Relaxed point defects in SeSCd2 (I41/amd)

Each is one defect in a periodic cell, named by the atoms that it adds and removes. Nearby atoms may have rearranged, and its site needn't be the most stable one. Unless it was free, the lattice is the bulk crystal's, which may come from another functional.

One S vacancy (Cd24S11Se12, charge +2), relaxed in r2SCAN+rVV10:
47
Lattice="2.7738 -8.3214 -5.5381 2.7738 8.3214 -5.5381 8.3214 -2.7738 5.5381" pbc="T T T"
Cd 5.479 0.008 -8.416
Se 5.616 -2.848 -8.249
S 8.033 0.004 -8.097
Cd 2.827 -5.543 -5.594
Se 2.849 -2.667 -5.573
Cd 8.55 0.007 -5.592
Se 2.896 2.684 -5.594
S 5.547 -5.638 -5.495
Cd 5.564 -3.012 -5.464
Se 8.33 -2.836 -5.53
Cd 11.101 -2.749 -5.466
Cd 5.571 3.016 -5.458
Cd 11.117 -5.561 -2.867
Se 2.765 0.019 -2.853
Se 8.366 -0.038 -2.91
Cd 5.536 -5.654 -2.831
Se 2.775 -5.487 -2.779
S 11.217 -2.83 -2.765
S 5.522 -2.589 -2.844
Cd 11.125 0.061 -2.842
S 5.586 2.593 -2.824
Cd 5.55 5.667 -2.848
Se 8.285 -5.524 -2.684
Cd 8.242 -2.78 -2.713
Cd 2.76 -2.741 -2.724
Cd 2.831 2.751 -2.702
Cd 8.332 2.778 -2.7
Se 8.25 5.548 -2.73
Cd 8.481 -8.327 -2.635
Cd 5.558 0.006 -2.63
Cd 10.845 -2.766 -0.121
Cd 5.486 -2.747 -0.086
Cd 11.081 2.746 -0.087
Cd 5.586 2.767 -0.099
S 8.419 -8.312 -0.004
Se 5.479 -5.5 -0.028
S 2.729 -2.679 -0.003
S 8.208 -2.639 -0.017
Cd 2.731 0.007 0.026
S 8.369 2.62 -0.015
Cd 8.338 -5.558 0.069
Cd 8.337 0 0.114
Se 5.469 0.035 0.166
S 8.294 -5.509 2.704
Cd 8.29 -2.767 2.673
S 8.381 0.009 2.811
Se 8.303 -2.821 5.46

One Se vacancy (Cd24S12Se11, charge +2), relaxed in r2SCAN+rVV10:
47
Lattice="2.7738 -8.3214 -5.5381 2.7738 8.3214 -5.5381 8.3214 -2.7738 5.5381" pbc="T T T"
Se 5.529 -2.65 -8.443
Se 5.614 2.586 -8.393
Cd 5.54 -0.03 -8.045
S 5.419 -5.481 -5.575
Se 8.22 -2.71 -5.578
Cd 8.272 -0.018 -5.574
Se 8.397 2.652 -5.564
Cd 5.5 -2.755 -5.458
Cd 10.991 -2.764 -5.485
Cd 5.57 2.757 -5.457
S 5.563 5.394 -5.534
S 5.459 0.043 -5.409
Se 2.74 2.668 -5.433
S 5.604 -8.448 -2.851
Cd 5.551 -5.482 -2.853
Se 8.293 -5.51 -2.875
Cd 11.099 -5.512 -2.882
Cd 11.118 -0.025 -2.866
Cd 5.54 5.507 -2.863
S 5.458 -2.727 -2.753
S 11.093 -2.742 -2.845
Cd 5.54 0.008 -2.778
Se 8.34 -0.004 -2.752
Cd 8.327 -8.319 -2.7
Cd 2.772 -2.786 -2.692
Cd 8.293 -2.757 -2.748
S 11.18 2.612 -2.723
Cd 8.379 2.738 -2.714
Cd 2.802 2.758 -2.685
S 5.52 2.788 -2.705
Se 2.524 -0.015 -2.431
Cd 11.03 -2.767 -0.175
Cd 11.112 -8.204 -0.117
Cd 5.529 -2.789 -0.09
S 8.28 -2.834 -0.075
Cd 11.143 2.624 -0.106
Cd 5.624 2.794 -0.087
S 8.498 -8.481 -0.045
Se 11.055 -5.448 0.008
Se 5.617 0.022 -0.025
Cd 8.347 0.031 0.043
S 8.46 2.941 -0.043
Cd 8.324 -5.544 0.068
Cd 2.888 0.108 0.176
Cd 8.289 -2.655 2.512
S 8.285 0.087 2.742
Se 5.662 -2.854 2.778

One Cd vacancy (Cd23S12Se12, charge -2), loosely relaxed in r2SCAN+rVV10:
47
Lattice="2.7738 -8.3214 -5.5381 2.7738 8.3214 -5.5381 8.3214 -2.7738 5.5381" pbc="T T T"
Se 5.533 -2.781 -8.309
Se 5.554 2.777 -8.293
Cd 2.869 0.003 -5.666
Cd 8.268 -0.007 -5.676
Se 8.337 -2.775 -5.579
S 5.538 -5.553 -5.547
Se 2.776 -2.767 -5.538
Cd 5.562 -2.726 -5.497
S 5.572 -0.013 -5.466
S 11.094 0.009 -5.51
Cd 5.547 2.728 -5.486
Se 2.768 2.769 -5.527
Se 8.322 2.766 -5.543
Cd 11.121 -2.764 -5.407
Cd 5.525 -5.598 -2.855
Cd 5.562 0.014 -2.878
Cd 5.506 5.597 -2.851
S 5.705 -8.318 -2.792
Se 8.325 -5.544 -2.781
Cd 11.118 -5.491 -2.842
S 5.604 -2.815 -2.778
S 10.938 -2.774 -2.754
Cd 11.125 -0.05 -2.84
Se 2.774 -0.002 -2.789
Se 8.363 0.026 -2.775
S 11.067 2.742 -2.754
S 5.572 2.802 -2.782
Se 8.281 5.515 -2.782
Cd 8.339 -8.329 -2.684
Cd 2.748 -2.822 -2.691
Cd 8.305 -2.763 -2.69
Cd 2.804 2.825 -2.694
Cd 8.319 2.77 -2.688
Cd 5.551 -2.774 -0.07
Se 5.548 0.009 -0.097
Cd 5.543 2.78 -0.085
Cd 11.085 -8.339 -0.043
S 2.773 -2.765 -0.002
S 8.315 2.771 0.007
Cd 11.094 2.798 -0.042
Cd 8.324 -5.55 0.092
S 8.295 -2.78 0.064
Cd 2.733 0.001 0.102
Cd 8.317 0.001 0.068
Cd 8.311 -2.784 2.722
S 8.255 0.044 2.76
Se 8.301 -2.764 5.474

One interstitial S atom (Cd24S13Se12, charge -2), loosely relaxed in r2SCAN+rVV10:
49
Lattice="2.7738 -8.3214 -5.5381 2.7738 8.3214 -5.5381 8.3214 -2.7738 5.5381" pbc="T T T"
Se 5.571 -2.799 -8.259
S 8.344 -0.012 -8.253
Se 5.521 2.765 -8.316
Cd 5.541 -0.027 -8.234
Cd 11.131 -2.658 -5.567
S 5.567 0.031 -5.59
Cd 8.307 0.001 -5.615
Cd 2.856 5.549 -5.588
S 5.663 -5.581 -5.461
Cd 5.566 -2.845 -5.491
Se 8.343 -2.794 -5.519
S 11.086 -0.02 -5.531
S 5.424 5.416 -5.514
Se 2.9 -8.3 -5.415
Cd 5.49 2.739 -5.426
Se 8.2 2.79 -5.361
Se 2.782 -0.091 -2.955
Cd 5.505 -0.069 -2.953
S 5.435 -2.805 -2.899
Cd 5.426 -5.571 -2.849
Cd 11.185 -5.368 -2.815
S 11.098 -2.751 -2.78
Se 8.305 0.003 -2.769
Cd 11.05 0.04 -2.84
Cd 5.589 5.539 -2.85
Cd 8.233 -8.213 -2.724
Cd 2.811 -2.772 -2.656
Cd 8.298 -2.694 -2.692
S 5.486 2.786 -2.706
Cd 8.276 2.84 -2.716
Cd 2.854 2.701 -2.647
Se 7.939 -5.257 -2.335
Se 5.246 -0.314 -0.336
S 8.72 3.176 -0.331
Cd 5.607 -2.881 -0.175
Se 11.141 -5.577 -0.109
Cd 11.034 -2.798 -0.121
Se 11.055 -0.015 -0.062
Cd 5.472 2.774 -0.081
Cd 11.108 -8.329 -0.028
S 8.3 -2.668 0.038
Cd 2.738 0.006 0.01
Cd 8.344 -0.106 0.128
Cd 8.357 -5.543 0.185
S 6.984 1.493 1.396
S 8.44 -5.542 2.689
Cd 8.324 -2.846 2.745
Se 5.552 -2.589 2.677
S 8.674 -0.338 3.044

One interstitial Se atom (Cd24S12Se13, charge -2), relaxed in r2SCAN+rVV10:
49
Lattice="2.7738 -8.3214 -5.5381 2.7738 8.3214 -5.5381 8.3214 -2.7738 5.5381" pbc="T T T"
Se 5.604 -2.803 -8.252
S 8.323 -0.013 -8.261
Se 5.521 2.772 -8.316
Cd 5.543 -0.022 -8.226
Se 2.82 -2.798 -5.611
Cd 11.127 -2.658 -5.561
S 5.562 0.021 -5.582
Cd 8.304 0 -5.628
Cd 2.861 5.544 -5.587
S 5.634 -5.569 -5.469
Cd 5.568 -2.834 -5.483
Se 8.345 -2.778 -5.528
S 11.089 -0.022 -5.512
S 5.425 5.418 -5.514
Se 2.894 -8.304 -5.403
Cd 5.495 2.743 -5.444
Se 8.195 2.779 -5.369
Cd 5.427 -5.566 -2.858
S 5.444 -2.797 -2.888
Se 2.771 -0.09 -2.943
Cd 5.497 -0.058 -2.943
Cd 5.601 5.543 -2.857
S 11.097 -2.714 -2.774
Se 8.299 -0.002 -2.795
Cd 11.052 0.056 -2.829
Cd 8.186 -8.267 -2.675
Cd 11.251 -5.298 -2.742
Cd 2.816 -2.766 -2.658
Cd 8.293 -2.698 -2.699
Cd 2.837 2.707 -2.662
S 5.479 2.782 -2.734
Cd 8.275 2.834 -2.727
Se 7.947 -5.259 -2.341
Se 5.255 -0.309 -0.326
S 8.723 3.178 -0.328
Cd 5.596 -2.879 -0.167
Cd 11.038 -2.794 -0.104
Se 11.083 -0.016 -0.054
Cd 5.414 2.813 -0.128
Cd 11.1 -8.321 -0.029
S 8.296 -2.712 0.045
Cd 8.394 -0.178 0.043
Cd 2.731 0.014 0.009
Cd 8.36 -5.557 0.177
Se 7.005 1.489 1.396
S 8.444 -5.542 2.687
Cd 8.316 -2.854 2.745
Se 5.551 -2.611 2.663
S 8.663 -0.356 3.048

One interstitial Cd atom (Cd25S12Se12, charge +2), loosely relaxed in r2SCAN+rVV10:
49
Lattice="2.7738 -8.3214 -5.5381 2.7738 8.3214 -5.5381 8.3214 -2.7738 5.5381" pbc="T T T"
Se 5.336 -2.737 -8.325
Cd 5.565 0.028 -8.258
Se 5.516 2.795 -8.267
Cd 8.27 0.019 -5.726
Se 8.208 -2.694 -5.629
S 5.397 0.049 -5.626
S 11.061 -0.002 -5.551
Se 13.839 -2.765 -5.486
Cd 5.49 2.746 -5.505
S 5.477 5.577 -5.521
S 5.73 -5.629 -5.429
Cd 5.547 -2.847 -5.444
Cd 11.065 -2.652 -5.431
Cd 2.82 0.128 -5.417
Se 2.883 -2.903 -5.267
Se 8.202 0.166 -3.018
Cd 5.52 -5.512 -2.856
Cd 8.3 -2.913 -2.862
Cd 5.551 -0.131 -2.938
S 5.407 2.905 -2.902
Cd 5.471 5.558 -2.868
S 5.511 -8.338 -2.824
S 10.873 -2.48 -2.791
Cd 11.07 0.149 -2.814
Cd 8.258 2.821 -2.809
S 11.05 2.797 -2.761
Cd 8.128 -8.404 -2.656
Se 8.561 -5.669 -2.72
S 5.741 -2.822 -2.68
Cd 2.652 -2.747 -2.58
Se 2.93 -0.045 -2.641
Cd 2.813 2.786 -2.649
Cd 11.142 -4.892 -2.215
Cd 8.34 -0.663 -0.535
Cd 5.517 2.811 -0.264
S 8.197 3.093 -0.224
Se 5.545 -5.552 -0.103
Cd 5.381 -2.789 -0.079
Cd 10.995 2.838 -0.052
Cd 11.002 -8.336 0.008
S 8.574 -3.074 0.036
Se 5.764 -0.02 0.049
Se 10.865 0.124 -0.002
Cd 8.29 -5.68 0.088
Cd 2.733 0.03 0.072
Cd 7.868 1.336 1.444
Cd 8.294 -2.875 2.654
Se 5.539 -2.77 2.683
S 8.584 -0.343 3.036

S in place of one Cd atom (Cd23S13Se12, charge +2), relaxed in r2SCAN+rVV10:
48
Lattice="2.7738 -8.3214 -5.5381 2.7738 8.3214 -5.5381 8.3214 -2.7738 5.5381" pbc="T T T"
Se 5.62 0.001 -10.834
S 5.201 0.245 -8.51
Se 5.524 -2.828 -8.269
Se 5.536 2.519 -8.298
Cd 11.027 -2.776 -5.619
Cd 8.274 -0.024 -5.641
S 5.532 5.422 -5.588
S 5.534 -5.53 -5.462
Se 2.741 -2.787 -5.452
Cd 5.526 -2.721 -5.487
Se 8.312 -2.741 -5.452
S 11.194 -0.094 -5.471
Cd 2.797 -0.001 -5.53
S 5.444 0.021 -5.37
Cd 5.559 2.742 -5.37
Cd 11.136 -5.671 -2.864
Cd 11.028 0.159 -2.862
Cd 5.529 5.569 -2.857
S 5.765 -8.427 -2.762
Cd 5.612 -5.619 -2.839
Se 8.442 -5.475 -2.809
S 5.368 -2.87 -2.761
S 11.498 -2.72 -2.83
Cd 5.512 0.014 -2.81
Se 8.329 -0.024 -2.791
Cd 8.348 -8.32 -2.675
Cd 8.023 -2.763 -2.733
Cd 2.721 -2.636 -2.678
Cd 8.307 2.734 -2.685
Cd 2.826 2.832 -2.678
S 5.58 2.875 -2.712
Se 2.612 0.128 -2.598
Cd 11.14 -8.272 -0.167
Cd 5.474 -2.814 -0.105
S 8.451 -2.807 -0.144
Se 5.597 -0.038 -0.103
Se 11.089 -0.027 -0.069
Cd 5.563 2.778 -0.061
Se 5.611 -5.613 -0.046
Cd 8.335 -5.567 0.048
Cd 8.352 -0.006 0.022
Cd 11.096 2.72 -0.032
S 8.378 2.852 0.002
Cd 2.867 0.064 0.162
Cd 8.286 -2.769 2.488
Se 5.641 -2.855 2.713
S 8.219 -0.03 2.735
S 8.364 -5.514 2.806

Se in place of one Cd atom (Cd23S12Se13, charge +2), relaxed in r2SCAN+rVV10:
48
Lattice="2.7738 -8.3214 -5.5381 2.7738 8.3214 -5.5381 8.3214 -2.7738 5.5381" pbc="T T T"
Se 5.643 -0.019 -10.882
Se 5.331 0.06 -8.357
Se 5.499 -2.724 -8.273
Se 5.565 2.628 -8.294
Cd 11.059 -2.787 -5.591
Cd 8.325 -0.007 -5.637
S 5.543 5.475 -5.578
S 5.549 -5.518 -5.511
Cd 5.518 -2.737 -5.474
S 11.16 -0.08 -5.506
Cd 2.773 0.006 -5.533
S 5.442 0.017 -5.466
Se 8.306 -2.741 -5.43
Cd 5.554 2.755 -5.423
Cd 11.086 -5.677 -2.855
Cd 11.068 0.106 -2.857
Cd 5.526 5.582 -2.871
S 5.693 -8.42 -2.761
Cd 5.581 -5.592 -2.846
Se 8.38 -5.529 -2.787
S 5.41 -2.82 -2.782
S 11.42 -2.745 -2.786
Cd 5.51 -0.036 -2.826
Se 8.308 -0.005 -2.785
Cd 8.348 -8.322 -2.69
Cd 8.059 -2.776 -2.717
Cd 2.738 -2.71 -2.696
Se 2.69 0.064 -2.653
Cd 8.293 2.749 -2.69
Cd 2.792 2.801 -2.687
S 5.525 2.909 -2.737
Cd 11.124 -8.295 -0.109
Cd 5.467 -2.784 -0.106
S 8.438 -2.78 -0.133
Se 5.601 -0.01 -0.072
Cd 11.08 2.737 -0.08
Cd 5.554 2.787 -0.067
Se 5.593 -5.579 -0.031
Cd 8.339 -5.553 0.047
Se 11.07 -5.566 0.043
Se 11.073 0.008 -0.02
S 8.349 2.836 0.015
Cd 2.864 0.046 0.136
Cd 8.338 -0.022 0.051
Cd 8.317 -2.782 2.531
Se 5.649 -2.818 2.727
S 8.379 -5.534 2.775
S 8.313 -0.037 2.764

Cd in place of one S atom (Cd25S11Se12, charge +2), relaxed in r2SCAN+rVV10:
48
Lattice="2.7738 -8.3214 -5.5381 2.7738 8.3214 -5.5381 8.3214 -2.7738 5.5381" pbc="T T T"
Cd 5.545 -0.006 -8.494
Se 5.556 -2.749 -8.325
S 8.292 0.002 -8.302
Cd 2.82 -5.554 -5.624
Se 2.842 -2.697 -5.572
Se 8.253 -2.709 -5.552
Cd 8.578 -0.012 -5.609
S 5.549 -5.609 -5.532
Cd 11.073 -2.822 -5.48
Cd 5.537 -0.015 -5.545
Se 2.822 2.679 -5.528
Se 8.235 2.686 -5.513
Cd 5.536 -3.028 -5.448
Cd 5.541 2.999 -5.421
Se 2.803 -5.584 -2.776
Cd 5.554 -5.606 -2.817
Cd 11.088 -5.554 -2.85
Se 8.297 -5.516 -2.763
S 5.513 -2.72 -2.772
S 11.09 -2.746 -2.808
Se 2.77 -0.033 -2.789
Cd 11.11 -0.01 -2.832
S 11.102 2.705 -2.774
Se 8.274 5.513 -2.755
Cd 5.529 5.592 -2.845
Cd 8.377 -8.329 -2.657
Cd 2.747 -2.777 -2.722
Cd 8.261 -2.78 -2.72
Se 8.297 -0.028 -2.75
Cd 2.781 2.738 -2.69
S 5.498 2.704 -2.735
Cd 8.314 2.754 -2.689
Cd 5.523 -0.009 -2.584
Cd 5.489 -2.791 -0.077
Cd 10.819 -2.783 -0.125
Cd 5.568 2.762 -0.054
Cd 11.054 2.757 -0.094
S 8.419 -8.261 -0.024
S 8.208 -2.845 0.009
S 2.763 -2.74 -0.005
S 8.306 2.753 0.003
Cd 8.317 -5.555 0.08
Cd 2.764 -0.013 0.065
Se 5.554 -0.01 0.125
Cd 8.321 0.023 0.087
Cd 8.292 -2.77 2.642
S 8.368 0.011 2.759
Se 8.29 -2.791 5.419

Cd in place of one Se atom (Cd25S12Se11, charge +2), relaxed in r2SCAN+rVV10:
48
Lattice="2.7738 -8.3214 -5.5381 2.7738 8.3214 -5.5381 8.3214 -2.7738 5.5381" pbc="T T T"
Cd 5.531 -0.008 -11.041
Se 5.524 -2.704 -8.376
Se 5.556 2.654 -8.359
S 8.338 -0.074 -8.345
Cd 5.514 -0.027 -7.991
Se 8.209 -2.771 -5.56
Cd 8.282 -0.014 -5.589
Se 8.335 2.722 -5.551
S 5.452 -5.592 -5.545
Cd 10.907 -2.772 -5.484
Se 2.765 2.707 -5.509
S 5.512 5.529 -5.535
Cd 5.489 -2.805 -5.443
S 5.512 0.023 -5.427
Cd 5.559 2.757 -5.441
Cd 11.086 -5.525 -2.885
Cd 11.101 -0.011 -2.856
Cd 5.535 5.516 -2.852
Cd 5.536 -5.579 -2.849
Se 8.309 -5.553 -2.827
S 5.474 -2.774 -2.758
S 11.09 -2.772 -2.827
Cd 5.543 -0.015 -2.788
Se 8.347 -0.009 -2.771
S 11.147 2.733 -2.751
Cd 8.319 -8.334 -2.695
Cd 2.761 -2.798 -2.698
Cd 8.274 -2.779 -2.741
Cd 2.775 2.767 -2.692
S 5.515 2.795 -2.744
Cd 8.332 2.753 -2.72
Se 2.678 -0.01 -2.647
Cd 11.087 -8.174 -0.107
Cd 5.535 -2.806 -0.096
S 8.298 -2.819 -0.085
Cd 11.057 -2.769 -0.101
Cd 11.096 2.616 -0.099
Cd 5.545 2.763 -0.085
S 8.399 -8.421 -0.024
Se 11.066 -5.478 -0.009
Se 5.621 0.005 -0.012
Cd 8.353 0.018 0.044
S 8.397 2.876 -0.044
Cd 8.298 -5.552 0.05
Cd 2.924 -0.027 0.102
Cd 8.319 -2.748 2.489
Se 5.616 -2.811 2.777
S 8.327 0.001 2.762
